Relaxed crystal structures

SbOF (P212121), relaxed in r2SCAN:
{"group": "P2_12_12_1", "cell": {"a": 5.401, "b": 4.748, "c": 8.136}, "sites": [["Sb", "4a", 0.7976, -0.0415, 0.161], ["O", "4a", 0.8771, 0.2828, 0.2985], ["F", "4a", -0.0547, 0.143, 0.9653]]}

SbOF (Pca21), relaxed in r2SCAN:
{"group": "Pca2_1", "cell": {"a": 5.225, "b": 7.08, "c": 5.343}, "sites": [["Sb", "4a", 0.0519, 0.2119, 0.25], ["O", "4a", 0.1645, 0.082, 0.9329], ["F", "4a", 0.3205, 0.3979, 0.1327]]}

SbOF (Aem2), relaxed in r2SCAN:
{"group": "Aem2", "cell": {"a": 6.388, "b": 5.529, "c": 6.129}, "sites": [["Sb", "4c", 0.1866, 0.25, 0], ["O", "4a", 0, 0, 0.122], ["F", "4c", 0.3239, 0.25, 0.2902]]}

SbF3 (Pnma), relaxed in r2SCAN:
{"group": "Pnma", "cell": {"a": 7.464, "b": 7.08, "c": 4.918}, "sites": [["Sb", "4c", 0.2928, 0.25, 0.1126], ["F", "4c", 0.5481, 0.25, 0.5224], ["F", "8d", 0.2066, 0.066, 0.3852]]}

SbOF (Pna21), relaxed in r2SCAN:
{"group": "Pna2_1", "cell": {"a": 4.876, "b": 10.006, "c": 4.396}, "sites": [["Sb", "4a", 0.2454, 0.3717, 0], ["O", "4a", 0.862, 0.3151, 0.9857], ["F", "4a", 0.7244, 0.1422, 0.4708]]}

SbO2F (Pnma), relaxed in r2SCAN:
{"group": "Pnma", "cell": {"a": 5.245, "b": 7.905, "c": 4.954}, "sites": [["Sb", "4b", 0, 0, 0.5], ["F", "4c", 0.476, 0.25, 0.1245], ["O", "8d", 0.3109, 0.0577, 0.681]]}
